Relaxed structures: Im-3m W(110) on P63/mmc Os(10-10)

5 cells of W(110) on 3 of Os(10-10), with [1-1-1] along [1-210]; the film is strained by +3.7% and −3.4% in the plane and +0.2% along its normal. The learned potential PET-MAD placed the film on the substrate, for up to three pairs of terminations. DFT then relaxed up to 6 Å on each side of the interface, with the rest of the substrate held and the rest of the film rigid, and the same atoms of each slab alone.

The interface (Os30W30), relaxed in r2SCAN+rVV10:
60
Lattice="2.7285 0 0 0 12.9443 0 0 0 38.4" pbc="T T F"
Os 0.004 3.238 7.598
Os 0.004 7.552 7.598
Os 0.004 11.867 7.598
Os 1.367 1.079 8.259
Os 1.367 5.394 8.259
Os 1.367 9.709 8.259
Os 1.366 3.235 9.819
Os 1.366 7.55 9.819
Os 1.366 11.865 9.819
Os 0.001 1.079 10.605
Os 0.001 5.394 10.605
Os 0.001 9.708 10.605
Os 0 3.236 12.208
Os 0 7.551 12.208
Os 0 11.866 12.208
Os 1.37 1.075 12.994
Os 1.365 5.392 13.005
Os 1.358 9.711 12.993
Os 1.386 3.24 14.572
Os 1.344 7.546 14.568
Os 1.363 11.866 14.598
Os 0.028 1.082 15.349
Os 0.002 5.392 15.349
Os 2.7 9.705 15.344
Os 0.042 3.259 16.95
Os 2.689 7.53 16.939
Os 2.728 11.863 16.968
Os 1.409 1.114 17.63
Os 1.317 9.666 17.63
Os 1.368 5.402 17.73
W 1.611 2.864 19.587
W 1.139 7.871 19.567
W 0.454 0.156 19.754
W 2.305 10.585 19.755
W 0.007 5.363 19.955
W 2.429 1.492 21.927
W 0.325 9.241 21.922
W 0.825 4.049 22.025
W 1.924 6.686 22.019
W 1.377 11.84 21.998
W 0.556 0.19 24.199
W 1.642 2.763 24.219
W 0.011 5.368 24.226
W 1.109 7.971 24.216
W 2.198 10.542 24.198
W 2.467 1.484 26.444
W 0.83 4.073 26.444
W 1.922 6.662 26.444
W 0.285 9.25 26.444
W 1.376 11.839 26.444
W 0.559 0.189 28.674
W 1.65 2.778 28.674
W 0.013 5.366 28.674
W 1.104 7.955 28.674
W 2.196 10.544 28.674
W 2.468 1.481 30.829
W 0.831 4.069 30.829
W 1.923 6.658 30.829
W 0.285 9.247 30.829
W 1.377 11.836 30.829

The strained slab of Im-3m W(110) alone (W30), relaxed in r2SCAN+rVV10:
30
Lattice="2.7285 0 0 0 12.9443 0 0 0 25.6" pbc="T T F"
W 0.552 0.163 7.308
W 1.643 2.752 7.308
W 0.007 5.341 7.308
W 1.098 7.93 7.308
W 2.189 10.518 7.308
W 2.462 1.458 9.456
W 0.825 4.047 9.456
W 1.916 6.636 9.456
W 0.279 9.224 9.456
W 1.371 11.813 9.456
W 0.552 0.164 11.696
W 1.643 2.752 11.696
W 0.006 5.341 11.696
W 1.098 7.93 11.696
W 2.189 10.519 11.696
W 2.462 1.458 13.923
W 0.825 4.047 13.923
W 1.916 6.636 13.923
W 0.279 9.225 13.923
W 1.37 11.814 13.923
W 0.553 0.163 16.153
W 1.645 2.752 16.153
W 0.007 5.341 16.153
W 1.099 7.93 16.153
W 2.19 10.519 16.153
W 2.463 1.455 18.308
W 0.826 4.044 18.308
W 1.917 6.633 18.308
W 0.28 9.222 18.308
W 1.371 11.811 18.308
